Relaxed structures from a DFT study of these cases:
- an O vacancy near the interface of amorphous SiO2 on amorphous InGaZnO4 (model 2)
- an O vacancy with added 2 F near the interface of amorphous SiO2 on amorphous InGaZnO4 (model 2)

They can include metastable forms and reference structures, such as a clean host or a free molecule. Learned potentials proposed many of the starting structures, and made any amorphous part.

A periodic cell (F2Ga20In20O149Si35Zn20), relaxed in r2SCAN:
246
Lattice="11 0 0 0 11 0 0 0 26.7144" pbc="T T T"
In 10.98 9.035 0.042
In 8.4 5.838 0.106
O 3.477 9.065 0.076
Zn 9.019 1.168 0.231
O 6.987 1.481 0.16
Zn 10.713 3.529 0.616
O 7.227 3.99 0.557
O 6.651 6.934 0.714
O 6.777 9.509 0.883
Zn 5.892 0.207 0.977
O 9.734 10.544 0.978
Ga 2.534 10.513 1.083
Zn 2.655 7.562 1.201
O 9.705 7.797 1.256
Zn 2.345 2.545 1.722
O 3.943 6.246 1.674
O 4.223 0.025 1.77
O 9.534 2.411 1.785
O 1.44 9.162 1.791
O 1.014 4.064 2.013
O 1.623 0.839 2.14
O 9.079 5.339 2.091
In 8.467 9.238 2.239
Zn 10.694 6.577 2.348
Zn 10.559 0.723 2.439
In 7.892 3.446 2.58
In 5.707 6.664 2.582
O 3.537 3.325 2.945
O 1.476 6.832 2.926
In 2.83 5.242 3.169
O 6.608 1.999 3.349
O 7.466 7.648 3.43
Ga 4.574 10.253 3.444
O 8.94 10.813 3.527
O 6.753 5.076 3.634
Ga 1.648 8.584 3.618
O 3.553 8.741 3.679
O 6.377 10.193 3.736
In 0.058 3.599 3.799
Ga 8.486 5.993 3.831
Zn 4.822 2.395 3.999
Zn 1.927 0.822 4.239
O 0.16 1.624 4.232
Ga 7.363 0.669 4.423
O 9.141 4.075 4.394
O 4.443 6.255 4.407
O 10.057 6.755 4.419
O 3.877 0.62 4.464
O 0.936 10.008 4.593
O 1.552 4.646 5.045
Zn 10.079 0.074 5.135
Zn 6.903 8.688 5.098
Ga 5.741 5.148 5.325
Ga 3.739 7.718 5.447
O 1.816 7.778 5.522
O 8.628 1.333 5.649
O 4.584 3.645 5.565
O 5.048 9.021 5.939
Ga 2.784 3.62 6.089
In 0.267 6.351 6.086
O 6.684 6.743 6.106
O 8.311 9.581 6.098
O 6.18 0.987 6.238
O 2.382 1.8 6.216
In 9.009 3.237 6.394
O 7.04 4.236 6.417
Ga 1.107 9.475 6.439
In 4.312 0.088 6.495
O 10.989 10.954 6.895
O 4.014 6.688 7.03
O 9.58 5.298 7.106
O 2.713 9.877 7.229
Zn 7.855 0.407 7.301
Ga 0.903 1.475 7.326
Zn 6.145 2.702 7.293
O 10.894 2.997 7.303
Ga 7.773 5.816 7.31
O 10.881 8.326 7.421
Zn 5.606 7.771 7.471
Ga 9.066 8.859 7.573
O 2.833 4.119 7.841
O 1.086 6.115 8.125
O 8.047 2.305 8.16
Ga 2.982 5.949 8.341
O 8.255 7.405 8.352
Zn 10.977 4.512 8.526
O 4.446 0.616 8.576
O 8.392 10.146 8.788
Zn 3.316 2.536 8.863
O 1.703 1.332 8.984
O 5.357 3.09 9.021
O 7.251 5.253 9.043
O 5.476 8.784 9.018
In 3.562 9.694 9.139
Ga 0.672 7.81 9.204
O 2.583 7.739 9.532
O 4.154 5.734 9.808
Ga 8.739 6.207 9.845
Ga 8.566 2.745 9.867
Ga 5.7 4.695 9.869
O 0.51 9.57 10.017
Zn 9.862 10.598 10.005
F 1.016 3.728 10.075
O 9.951 1.549 10.214
O 9.475 4.412 10.272
O 10.373 7.065 10.262
In 7.044 9.003 10.327
In 5.295 1.312 10.404
Ga 0.753 1.887 10.412
O 3.559 2.494 10.863
O 3.518 10.527 11.037
O 7.281 2.165 11.094
Ga 3.681 7.031 11.136
O 7.93 7.199 11.203
O 6.143 10.642 11.398
O 8.783 9.81 11.542
O 6.024 4.831 11.655
In 1.603 10.032 11.735
O 5.298 7.856 11.801
O 0.927 1.028 12.007
Ga 3.237 3.792 12.024
Zn 10.434 4.713 12.004
O 2.99 5.632 12.319
In 9.692 8.018 12.288
O 2.689 8.194 12.282
In 7.79 0.535 12.403
F 1.332 3.633 12.435
In 4.459 9.627 12.728
In 6.719 6.484 12.781
O 10.748 6.334 12.912
Zn 6.331 3.438 12.965
Zn 1.495 6.942 13.189
O 0.318 9.127 13.358
O 4.347 3.578 13.475
O 6.404 1.637 13.636
O 9.977 3.496 13.592
In 0.454 2.013 13.75
O 9.309 0.751 13.804
O 7.722 4.802 13.777
O 2.539 10.431 13.776
O 8.174 7.696 13.886
O 5.577 10.304 14.301
In 3.715 5.274 14.375
O 5.361 6.579 14.446
Si 1.242 9.861 14.51
Si 8.894 4.114 14.661
O 1.983 2.831 14.827
Si 5.7 0.804 14.863
O 0.328 0.118 15.098
O 2.286 6.568 15.123
Si 9.665 0.02 15.192
O 4.297 1.453 15.351
Si 8.233 8.174 15.43
O 9.047 9.568 15.408
O 8.09 2.996 15.513
Si 3.176 2.492 15.818
O 9.733 4.936 15.809
O 1.491 8.943 15.809
Si 5.392 7.383 15.867
O 4.086 8.332 15.93
O 6.72 8.248 16.034
O 6.693 0.899 16.171
O 3.92 3.996 16.18
Si 2.565 7.801 16.166
O 9.309 0.9 16.486
O 8.985 7.256 16.514
Si 7.972 1.8 16.579
O 5.178 6.186 16.966
Si 9.365 5.819 17.124
O 2.576 2.001 17.218
Si 4.675 4.727 17.455
O 2.446 7.449 17.725
O 5.896 3.828 17.937
O 8.163 5.092 17.94
O 7.983 2.399 18.078
O 10.525 6.091 18.222
O 0.51 0.763 18.339
Si 1.791 1.766 18.576
Si 7.39 3.818 18.568
O 3.617 4.826 18.646
O 1.258 3.157 19.208
Si 2.503 7.868 19.288
O 9.816 9.715 19.295
O 2.95 9.398 19.523
Si 10.749 0.035 19.573
O 2.851 1.05 19.579
Si 10.799 6.493 19.778
O 1.051 7.506 19.875
O 3.568 6.978 20.098
O 7.378 3.867 20.177
Si 3.751 5.385 20.168
O 9.812 1.102 20.37
Si 2.54 10.695 20.41
O 9.611 7.367 20.475
Si 1.195 3.911 20.641
O 0.081 5.096 20.57
Si 9.238 8.938 20.643
O 0.944 10.609 20.598
O 5.213 5.172 20.746
O 2.614 4.614 21.005
O 7.646 9.016 20.99
Si 6.463 4.412 21.402
O 0.943 2.758 21.747
Si 9.331 0.553 21.824
O 3.231 10.807 21.844
O 7.711 0.508 21.917
O 9.79 9.945 21.853
Si 7.168 9.986 22.231
O 5.857 3.179 22.255
O 7.269 5.456 22.301
O 5.575 9.863 22.284
O 9.991 1.477 22.966
Si 4.353 10.651 22.978
Si 0.423 2.222 23.173
O 9.577 4.982 23.401
O 8.775 7.398 23.364
O 4.929 1.059 23.522
Si 8.22 5.874 23.539
Si 5.32 2.614 23.651
O 7.774 9.711 23.716
O 1.355 1.196 24.028
O 3.951 3.349 24.184
O 0.443 3.471 24.181
O 3.736 9.84 24.223
O 0.917 5.99 24.266
Si 8.829 8.662 24.378
Si 10.748 4.881 24.485
O 6.476 2.875 24.767
O 3.216 7.301 24.792
O 10.267 9.174 24.823
O 7.537 5.648 24.954
Si 3.951 8.662 25.306
Si 2.034 6.354 25.38
O 5.552 8.407 25.406
Si 1.186 1.264 25.654
Si 3.453 3.512 25.715
O 8.123 8.186 25.787
O 2.721 4.937 25.91
O 10.213 4.903 26.036
O 10.774 1.849 26.189
O 2.377 2.342 26.243
O 1.496 10.802 26.259
Si 6.37 2.946 26.389
Si 6.689 8.282 26.524
O 1.284 7.146 26.574
O 4.754 3.185 26.671

A periodic cell (F2Ga20In20O149Si35Zn20), relaxed in r2SCAN:
246
Lattice="11 0 0 0 11 0 0 0 26.7144" pbc="T T T"
In 10.99 9.033 0.046
O 6.966 1.458 0.135
In 8.401 5.804 0.086
Zn 9.004 1.147 0.204
O 3.52 9.051 0.155
O 7.223 3.966 0.52
Zn 10.7 3.51 0.612
O 6.705 6.926 0.727
O 6.787 9.501 0.894
Zn 5.889 0.192 0.998
O 9.732 10.535 0.96
Ga 2.531 10.524 1.095
Zn 2.658 7.566 1.24
O 9.721 7.787 1.251
Zn 2.324 2.551 1.722
O 3.95 6.234 1.671
O 4.209 0.062 1.783
O 9.505 2.39 1.752
O 1.423 9.181 1.802
O 0.988 4.074 2.018
O 1.598 0.847 2.137
O 9.065 5.32 2.064
In 8.489 9.214 2.235
Zn 10.709 6.541 2.312
Zn 10.537 0.727 2.421
In 7.872 3.432 2.551
In 5.709 6.666 2.568
O 3.519 3.326 2.943
O 1.484 6.835 2.922
In 2.829 5.242 3.175
O 6.574 1.987 3.316
O 7.458 7.64 3.429
Ga 4.534 10.267 3.45
O 8.924 10.807 3.503
O 6.729 5.069 3.614
Ga 1.615 8.594 3.623
O 3.52 8.755 3.683
O 6.335 10.181 3.731
In 0.056 3.612 3.817
Ga 8.478 5.98 3.797
Zn 4.797 2.391 3.997
Zn 1.887 0.823 4.236
O 0.14 1.632 4.225
O 9.113 4.061 4.344
O 10.065 6.745 4.346
Ga 7.339 0.651 4.376
O 4.417 6.265 4.401
O 3.818 0.632 4.466
O 0.892 10.015 4.605
Zn 10.065 0.097 5.134
O 1.552 4.645 5.055
Zn 6.853 8.682 5.085
Ga 5.704 5.151 5.298
Ga 3.707 7.72 5.446
O 1.79 7.794 5.515
O 8.588 1.325 5.598
O 4.547 3.64 5.578
In 0.246 6.372 6.035
O 5.001 9.027 5.956
O 8.294 9.575 6.046
Ga 2.746 3.602 6.136
O 6.63 6.753 6.087
O 6.122 0.968 6.2
O 2.37 1.778 6.328
In 8.961 3.236 6.335
O 7.006 4.245 6.375
In 4.236 0.112 6.499
Ga 1.069 9.503 6.452
O 10.972 10.988 6.923
O 9.517 5.345 6.951
O 3.962 6.673 7.029
Zn 6.092 2.704 7.202
O 10.886 3.053 7.176
Zn 7.809 0.391 7.251
Ga 7.713 5.81 7.281
O 2.668 9.872 7.265
Ga 0.843 1.512 7.442
O 10.851 8.325 7.392
Zn 5.559 7.746 7.46
Ga 9.031 8.829 7.512
O 2.797 4.12 7.889
O 7.971 2.273 8.057
O 1.048 6.112 8.115
O 8.231 7.39 8.32
Zn 10.878 4.557 8.391
Ga 2.959 5.942 8.362
O 4.393 0.595 8.586
O 8.309 10.084 8.733
Zn 3.319 2.518 8.9
O 5.381 3.068 8.961
O 7.107 5.338 9.026
O 1.587 1.639 9.13
O 5.406 8.67 9.061
Ga 0.656 7.787 9.18
In 3.546 9.665 9.15
O 2.576 7.683 9.547
O 9.984 1.369 9.714
Ga 8.657 2.666 9.718
O 9.493 4.4 9.783
Ga 8.73 6.158 9.768
Ga 5.665 4.633 9.899
O 4.108 5.656 9.867
O 0.558 9.563 9.948
Zn 9.845 10.469 9.896
O 10.309 7.121 10.22
In 7.06 8.919 10.245
In 5.384 1.324 10.323
Ga 0.486 1.979 10.566
O 3.779 2.555 10.874
F 1.258 3.81 10.901
O 7.403 2.105 11.024
O 3.484 10.523 11.036
Ga 3.689 7.05 11.133
O 7.894 7.085 11.171
O 6.116 10.593 11.273
O 8.764 9.719 11.476
F 10.014 2.862 11.682
Ga 2.999 3.87 11.738
O 6.005 4.682 11.745
In 1.562 10.081 11.697
O 5.298 7.832 11.857
O 0.92 1.066 12.073
In 9.671 7.92 12.22
O 3.058 5.641 12.307
O 2.707 8.229 12.293
In 7.668 0.365 12.399
Zn 10.292 4.585 12.408
Zn 7.083 3.337 12.639
In 6.669 6.412 12.744
In 4.417 9.638 12.714
O 10.816 6.293 12.84
Zn 1.511 6.981 13.173
O 0.295 9.05 13.25
O 6.28 1.828 13.504
O 2.691 3.339 13.463
O 8.361 4.575 13.515
O 2.413 10.509 13.785
O 8.953 0.703 13.88
In 1.087 1.956 13.93
O 8.193 7.481 13.853
O 10.57 3.384 14.108
O 5.642 10.452 14.138
In 3.476 5.022 14.348
O 5.311 6.164 14.413
Si 1.123 9.817 14.45
Si 5.693 0.951 14.747
Si 9.255 3.997 14.803
O 0.159 0.021 14.999
O 2.159 6.436 15.117
Si 9.518 10.955 15.158
O 4.25 1.493 15.26
O 8.98 9.45 15.325
Si 8.155 8.073 15.366
O 8.228 3.037 15.594
O 4.015 8.181 15.589
Si 5.308 7.209 15.69
O 6.574 8.172 15.737
O 1.425 8.858 15.705
O 1.752 2.355 15.781
O 9.81 5.052 15.907
O 6.644 1.038 16.075
Si 2.514 7.728 16.052
Si 3.269 2.348 16.191
O 3.952 3.94 16.191
O 9.22 0.755 16.526
Si 7.982 1.787 16.585
O 8.745 7.235 16.604
O 5.144 6.203 16.953
Si 9.346 5.873 17.211
Si 4.702 4.732 17.456
O 2.548 7.533 17.64
O 3.273 1.935 17.742
O 5.949 3.868 17.921
O 7.956 2.337 18.103
O 8.262 5.03 18.064
O 10.532 6.265 18.232
O 0.8 0.803 18.429
Si 7.417 3.77 18.607
O 3.655 4.859 18.649
Si 2.075 1.786 18.819
Si 2.6 7.945 19.206
O 1.454 3.211 19.267
O 9.892 9.798 19.274
O 3.01 9.485 19.453
Si 10.885 0.076 19.573
Si 10.882 6.592 19.783
O 1.169 7.559 19.824
O 2.911 1.101 20.031
O 3.689 7.074 20.002
Si 3.831 5.481 20.145
O 7.373 3.784 20.213
O 9.953 1.169 20.348
O 0.163 5.17 20.529
O 9.73 7.471 20.524
Si 2.573 10.612 20.548
Si 9.313 9.033 20.634
O 0.976 10.515 20.643
Si 1.302 4.015 20.669
O 5.304 5.265 20.69
O 2.695 4.772 21.039
O 7.716 9.096 20.971
Si 6.484 4.442 21.398
Si 9.402 0.644 21.792
O 1.027 2.887 21.791
O 7.779 0.589 21.887
O 9.835 10.036 21.855
O 3.197 10.449 21.997
Si 7.253 10.062 22.226
O 5.791 3.274 22.26
O 7.336 5.468 22.271
O 5.664 9.913 22.326
O 10.042 1.579 22.936
Si 4.401 10.617 23.037
Si 0.479 2.296 23.184
O 4.844 1.12 23.4
O 9.624 5.019 23.404
O 8.781 7.432 23.355
Si 8.257 5.899 23.525
Si 5.261 2.651 23.63
O 7.858 9.783 23.712
O 1.385 1.232 24.024
O 3.908 3.38 24.197
O 0.491 3.511 24.23
O 0.937 6.035 24.279
Si 8.867 8.691 24.375
O 3.888 9.927 24.391
Si 10.78 4.918 24.503
O 6.43 2.851 24.746
O 3.214 7.357 24.808
O 10.318 9.168 24.817
O 7.556 5.655 24.928
Si 2.049 6.392 25.399
O 5.579 8.331 25.44
Si 3.997 8.666 25.382
Si 1.195 1.272 25.652
Si 3.436 3.538 25.733
O 8.155 8.217 25.781
O 2.731 4.975 25.933
O 10.235 4.921 26.049
O 10.77 1.834 26.173
O 1.53 10.811 26.248
O 2.357 2.373 26.263
Si 6.349 2.922 26.368
Si 6.733 8.272 26.537
O 1.294 7.167 26.598
O 4.742 3.188 26.672

A periodic cell (F2Ga20In20O149Si35Zn20), relaxed in r2SCAN:
246
Lattice="11 0 0 0 11 0 0 0 26.7144" pbc="T T T"
O 6.977 1.458 0.143
In 8.401 5.796 0.083
In 10.992 9.037 0.052
Zn 9.016 1.157 0.215
O 3.526 9.056 0.151
O 7.234 3.962 0.524
Zn 10.711 3.517 0.606
O 6.706 6.918 0.729
O 6.794 9.494 0.896
Zn 5.893 0.183 0.978
O 9.74 10.545 0.973
Ga 2.539 10.527 1.094
Zn 2.661 7.568 1.233
O 9.726 7.804 1.269
Zn 2.336 2.555 1.711
O 3.955 6.239 1.666
O 4.221 0.063 1.779
O 9.522 2.404 1.765
O 1.433 9.185 1.799
O 1.001 4.078 2.007
O 1.614 0.852 2.144
O 9.071 5.325 2.069
In 8.49 9.227 2.248
Zn 10.708 6.552 2.323
Zn 10.552 0.73 2.43
In 7.878 3.433 2.562
In 5.712 6.666 2.572
O 3.526 3.328 2.937
O 1.487 6.841 2.917
In 2.832 5.245 3.165
O 6.588 1.998 3.35
O 7.46 7.642 3.433
Ga 4.553 10.268 3.443
O 8.924 10.822 3.514
O 6.737 5.07 3.618
Ga 1.623 8.597 3.618
O 3.528 8.761 3.688
O 6.35 10.188 3.744
In 0.05 3.61 3.794
Ga 8.48 5.984 3.803
Zn 4.802 2.399 4.002
Zn 1.908 0.836 4.24
O 0.147 1.636 4.231
Ga 7.345 0.66 4.414
O 9.121 4.069 4.361
O 4.425 6.269 4.396
O 10.062 6.748 4.365
O 3.849 0.627 4.472
O 0.902 10.021 4.596
O 1.537 4.662 5.037
Zn 10.067 0.084 5.129
Zn 6.872 8.679 5.09
Ga 5.71 5.143 5.302
Ga 3.712 7.721 5.44
O 1.789 7.792 5.512
O 8.61 1.327 5.633
O 4.539 3.66 5.558
In 0.248 6.367 6.046
O 5.024 9.014 5.956
Ga 2.746 3.635 6.103
O 6.633 6.731 6.098
O 8.311 9.562 6.052
O 6.162 0.967 6.234
O 2.374 1.808 6.255
In 8.984 3.243 6.356
O 7.01 4.223 6.386
Ga 1.073 9.498 6.439
In 4.285 0.076 6.491
O 10.979 10.989 6.911
O 9.521 5.346 7.007
O 3.962 6.679 7.022
O 10.905 3.065 7.207
O 2.679 9.864 7.238
Zn 7.859 0.413 7.297
Ga 0.868 1.52 7.349
Zn 6.16 2.68 7.275
Ga 7.707 5.788 7.3
O 10.85 8.334 7.397
Zn 5.565 7.742 7.466
Ga 9.023 8.821 7.533
O 2.762 4.14 7.863
O 8.057 2.311 8.12
O 1.041 6.12 8.125
O 8.18 7.394 8.336
Zn 10.88 4.559 8.43
Ga 2.957 5.957 8.356
O 4.404 0.553 8.569
O 8.339 10.099 8.747
Zn 3.363 2.544 8.813
O 1.671 1.555 9.016
O 5.33 3.062 8.962
O 7.186 5.241 9.05
O 5.395 8.656 9.073
In 3.521 9.649 9.143
Ga 0.66 7.819 9.174
O 2.571 7.68 9.535
O 4.138 5.667 9.838
Ga 8.744 6.172 9.778
O 10.022 1.423 9.915
Ga 8.634 2.656 9.851
O 9.597 4.429 9.942
Ga 5.68 4.61 9.9
Zn 9.844 10.49 9.941
O 0.588 9.611 9.954
O 10.284 7.197 10.193
In 7.046 8.884 10.271
In 5.245 1.221 10.381
Ga 0.689 1.831 10.487
O 3.619 2.506 10.826
O 7.199 1.934 10.893
F 1.087 3.678 11.041
O 3.484 10.531 11.037
Ga 3.706 7.018 11.135
O 7.885 7.056 11.185
O 6.063 10.479 11.345
O 8.756 9.713 11.472
O 6.003 4.628 11.736
In 1.577 10.043 11.739
Ga 2.974 3.835 11.765
F 9.137 2.939 11.873
O 5.3 7.759 11.893
O 0.892 1.06 12.102
Zn 10.221 4.572 12.105
In 9.645 7.922 12.237
O 3.012 5.609 12.271
O 2.703 8.195 12.27
In 7.629 0.357 12.379
Zn 7.14 3.304 12.61
In 4.441 9.588 12.727
O 10.77 6.246 12.753
In 6.71 6.335 12.793
Zn 1.446 6.973 13.146
O 0.304 9.001 13.289
O 6.262 1.825 13.473
O 2.701 3.332 13.493
O 8.207 4.741 13.597
O 8.941 0.672 13.848
O 8.174 7.56 13.848
O 2.432 10.449 13.779
In 1 2.042 13.927
O 10.516 3.511 13.914
O 5.613 10.46 14.174
In 3.454 5.054 14.343
O 5.284 6.176 14.425
Si 1.128 9.816 14.469
Si 5.678 0.973 14.739
Si 9.241 4.108 14.725
O 0.161 0.042 14.959
O 2.127 6.473 15.091
Si 9.517 10.963 15.141
O 4.234 1.523 15.249
Si 8.146 8.101 15.375
O 8.988 9.467 15.372
O 8.301 3.058 15.523
O 4 8.191 15.602
Si 5.294 7.22 15.703
O 1.709 2.386 15.771
O 6.566 8.174 15.76
O 1.416 8.894 15.755
O 9.862 5.069 15.885
O 6.653 1.105 16.046
Si 2.496 7.742 16.058
Si 3.235 2.37 16.167
O 3.915 3.964 16.188
O 9.236 0.789 16.495
Si 8.011 1.837 16.532
O 8.753 7.236 16.584
O 5.121 6.216 16.967
Si 9.366 5.881 17.187
Si 4.688 4.737 17.451
O 2.533 7.509 17.642
O 3.241 1.939 17.713
O 5.949 3.879 17.888
O 8.265 5.051 18.03
O 7.982 2.379 18.054
O 10.54 6.271 18.224
O 0.785 0.802 18.423
Si 7.419 3.793 18.574
O 3.658 4.84 18.662
Si 2.061 1.784 18.806
Si 2.594 7.934 19.206
O 1.443 3.207 19.265
O 9.886 9.794 19.276
O 3.004 9.476 19.446
Si 10.878 0.073 19.572
Si 10.878 6.589 19.779
O 1.166 7.554 19.834
O 2.91 1.096 20.007
O 3.686 7.066 20
O 7.367 3.802 20.181
Si 3.826 5.474 20.152
O 9.947 1.164 20.353
O 0.152 5.164 20.523
O 9.724 7.465 20.521
Si 2.572 10.61 20.536
Si 9.311 9.027 20.636
O 0.975 10.517 20.639
Si 1.292 4.011 20.666
O 5.293 5.261 20.713
O 2.683 4.769 21.042
O 7.715 9.09 20.976
Si 6.492 4.44 21.388
Si 9.402 0.636 21.797
O 1.019 2.882 21.789
O 7.779 0.581 21.898
O 9.835 10.028 21.858
O 3.201 10.457 21.985
Si 7.253 10.053 22.231
O 5.821 3.261 22.256
O 7.35 5.463 22.259
O 5.664 9.907 22.327
O 10.042 1.571 22.942
Si 4.401 10.617 23.03
Si 0.478 2.292 23.184
O 4.849 1.119 23.398
O 9.631 5.013 23.4
O 8.792 7.426 23.359
Si 8.264 5.893 23.519
Si 5.279 2.647 23.625
O 7.856 9.771 23.718
O 1.387 1.23 24.024
O 3.928 3.384 24.191
O 0.495 3.508 24.231
O 0.944 6.033 24.276
Si 8.871 8.684 24.378
O 3.887 9.925 24.384
Si 10.786 4.917 24.499
O 6.444 2.84 24.747
O 3.222 7.357 24.808
O 10.318 9.17 24.825
O 7.559 5.644 24.921
Si 2.054 6.392 25.396
O 5.585 8.335 25.442
Si 4.002 8.668 25.377
Si 1.202 1.275 25.65
Si 3.449 3.539 25.725
O 8.161 8.201 25.785
O 2.74 4.975 25.927
O 10.238 4.926 26.046
O 10.779 1.839 26.179
O 2.37 2.373 26.256
O 1.535 10.815 26.251
Si 6.359 2.92 26.369
Si 6.738 8.265 26.539
O 1.297 7.167 26.593
O 4.753 3.189 26.669

A periodic cell (F2Ga20In20O149Si35Zn20), relaxed in r2SCAN:
246
Lattice="11 0 0 0 11 0 0 0 26.7144" pbc="T T T"
In 10.982 9.043 0.031
In 8.407 5.86 0.105
O 3.473 9.076 0.068
Zn 9.024 1.179 0.242
O 6.996 1.495 0.16
O 7.231 4.003 0.55
Zn 10.719 3.539 0.6
O 6.648 6.948 0.701
O 6.774 9.523 0.877
Zn 5.895 0.224 0.976
O 9.735 10.55 0.981
Ga 2.534 10.513 1.086
Zn 2.657 7.568 1.196
O 9.701 7.798 1.227
Zn 2.356 2.526 1.718
O 3.945 6.251 1.651
O 4.224 0.037 1.765
O 9.552 2.426 1.802
O 1.44 9.16 1.791
O 1.03 4.055 1.99
O 1.62 0.832 2.15
O 9.087 5.344 2.081
In 8.468 9.242 2.229
Zn 10.699 6.593 2.328
Zn 10.558 0.708 2.452
In 7.888 3.457 2.574
In 5.707 6.669 2.567
O 3.569 3.327 2.899
O 1.481 6.827 2.925
In 2.834 5.229 3.135
O 6.614 1.999 3.34
O 7.471 7.659 3.407
Ga 4.579 10.266 3.439
O 8.934 10.81 3.533
O 6.755 5.083 3.619
Ga 1.659 8.586 3.619
In 0.029 3.567 3.742
O 3.567 8.749 3.662
O 6.379 10.207 3.744
Ga 8.486 6 3.821
Zn 4.826 2.397 3.983
O 0.148 1.61 4.241
Zn 1.913 0.805 4.258
Ga 7.362 0.685 4.433
O 9.14 4.084 4.387
O 4.449 6.256 4.378
O 10.061 6.792 4.369
O 3.871 0.627 4.464
O 0.924 9.997 4.603
O 1.558 4.603 4.996
Zn 6.936 8.704 5.084
Zn 10.057 0.055 5.151
Ga 5.74 5.156 5.318
Ga 3.765 7.718 5.428
O 4.576 3.645 5.539
O 1.843 7.788 5.498
O 8.626 1.349 5.661
O 5.06 9.026 5.932
In 0.318 6.308 5.96
O 6.738 6.765 6.044
Ga 2.778 3.581 6.062
O 8.331 9.591 6.126
O 6.175 0.987 6.248
O 2.349 1.774 6.225
In 9.015 3.254 6.412
O 7.033 4.248 6.413
In 4.311 0.079 6.488
Ga 1.095 9.467 6.455
O 10.976 10.957 6.901
O 9.591 5.327 7.005
O 4.124 6.643 6.981
O 2.714 9.856 7.222
Zn 7.856 0.406 7.322
Ga 0.854 1.498 7.337
Zn 6.15 2.712 7.3
Ga 7.805 5.854 7.274
O 10.886 3.048 7.361
Zn 5.677 7.782 7.44
O 10.89 8.357 7.503
Ga 9.059 8.852 7.615
O 2.873 4.038 7.83
O 1.269 6.141 7.87
O 8.026 2.288 8.184
Ga 3.074 5.867 8.242
O 8.234 7.405 8.377
Zn 0.012 4.685 8.496
O 4.404 0.61 8.577
O 8.343 10.12 8.831
Zn 3.272 2.444 8.854
O 1.63 1.248 9.003
O 5.348 3.073 9.032
O 7.204 5.261 8.98
O 5.458 8.766 8.998
In 3.562 9.66 9.121
Ga 0.637 7.618 9.172
O 2.511 7.771 9.592
O 4.151 5.748 9.773
O 10.529 6.266 9.763
Ga 8.484 2.644 9.932
Ga 5.687 4.684 9.852
Ga 8.691 6.035 9.871
F 0.827 3.67 10.069
Zn 9.741 10.517 10.134
O 9.877 1.439 10.225
In 5.258 1.305 10.4
Ga 0.663 1.841 10.411
In 6.98 8.947 10.362
O 0.074 9.065 10.454
O 9.129 4.261 10.582
O 3.512 2.471 10.852
O 3.401 10.473 11.012
O 7.175 2.078 11.144
Ga 3.675 7.021 11.123
O 8.085 7.192 11.198
O 6.016 10.609 11.413
O 6.038 4.855 11.632
O 8.61 9.812 11.654
In 1.545 9.931 11.748
O 5.348 7.837 11.757
O 0.86 0.946 11.994
Ga 3.202 3.76 12.027
Zn 10.356 4.701 12.008
O 2.981 5.612 12.299
O 2.752 8.173 12.348
F 1.313 3.585 12.403
In 9.702 8.137 12.363
In 7.647 0.486 12.509
O 10.782 6.407 12.703
In 4.433 9.628 12.717
In 6.786 6.474 12.762
Zn 6.337 3.439 12.921
Zn 1.507 6.922 13.2
O 0.338 9.104 13.449
O 4.35 3.575 13.451
O 9.999 3.498 13.646
O 6.376 1.681 13.71
In 0.446 1.988 13.731
O 9.27 0.73 13.826
O 7.723 4.782 13.791
O 2.537 10.447 13.781
O 8.211 7.669 13.921
In 3.749 5.287 14.345
O 5.59 10.326 14.281
O 5.389 6.597 14.414
Si 1.265 9.887 14.559
Si 8.888 4.098 14.689
O 1.984 2.827 14.79
Si 5.673 0.81 14.905
O 0.324 0.136 15.118
O 2.302 6.578 15.115
Si 9.658 0.02 15.213
O 4.263 1.433 15.388
O 9.073 9.552 15.427
Si 8.249 8.167 15.462
O 8.09 2.988 15.554
Si 3.155 2.506 15.812
O 9.719 4.952 15.822
Si 5.41 7.382 15.848
O 4.106 8.332 15.92
O 1.532 8.976 15.859
O 6.729 8.256 16.035
O 6.668 0.891 16.212
O 3.92 4.002 16.161
Si 2.588 7.803 16.171
O 9.288 0.877 16.516
Si 7.957 1.786 16.61
O 8.981 7.26 16.566
O 5.196 6.174 16.934
O 2.53 2.05 17.21
Si 9.36 5.813 17.152
Si 4.677 4.726 17.441
O 2.479 7.435 17.726
O 5.89 3.823 17.939
O 8.159 5.08 17.96
O 7.969 2.383 18.109
O 10.528 6.071 18.243
O 0.495 0.774 18.334
Si 1.769 1.782 18.573
Si 7.38 3.808 18.583
O 3.621 4.843 18.632
O 1.238 3.168 19.218
Si 2.512 7.873 19.285
O 9.808 9.722 19.292
O 2.959 9.404 19.513
Si 10.743 0.041 19.569
O 2.842 1.058 19.557
Si 10.806 6.5 19.791
O 1.052 7.523 19.859
O 3.562 6.981 20.11
O 7.374 3.86 20.191
Si 3.757 5.388 20.16
O 9.814 1.11 20.37
Si 2.54 10.704 20.394
O 9.616 7.375 20.48
O 0.099 5.116 20.599
Si 9.236 8.946 20.643
O 0.945 10.61 20.584
Si 1.2 3.918 20.652
O 5.221 5.181 20.732
O 2.631 4.604 21
O 7.644 9.023 20.986
Si 6.458 4.418 21.407
Si 9.328 0.562 21.822
O 0.948 2.762 21.755
O 3.232 10.826 21.827
O 7.707 0.517 21.908
O 9.789 9.955 21.851
Si 7.163 9.996 22.223
O 5.841 3.189 22.255
O 7.264 5.462 22.305
O 5.571 9.871 22.275
O 9.986 1.485 22.966
Si 4.347 10.658 22.969
Si 0.419 2.226 23.177
O 9.579 4.995 23.394
O 8.771 7.41 23.357
O 4.926 1.061 23.522
Si 8.221 5.885 23.538
Si 5.313 2.618 23.652
O 7.772 9.725 23.707
O 1.35 1.197 24.03
O 3.944 3.35 24.185
O 0.438 3.475 24.183
O 3.722 9.841 24.206
O 0.923 5.994 24.258
Si 8.826 8.677 24.37
Si 10.75 4.891 24.479
O 6.474 2.881 24.763
O 3.221 7.303 24.791
O 10.265 9.188 24.814
O 7.543 5.659 24.954
Si 3.947 8.671 25.297
Si 2.036 6.357 25.377
O 5.549 8.428 25.396
Si 1.183 1.266 25.655
Si 3.451 3.514 25.716
O 8.118 8.205 25.777
O 2.717 4.938 25.909
O 10.215 4.915 26.029
O 10.771 1.853 26.188
O 2.378 2.34 26.241
O 1.489 10.805 26.263
Si 6.373 2.956 26.385
Si 6.686 8.298 26.515
O 1.284 7.153 26.567
O 4.756 3.189 26.666
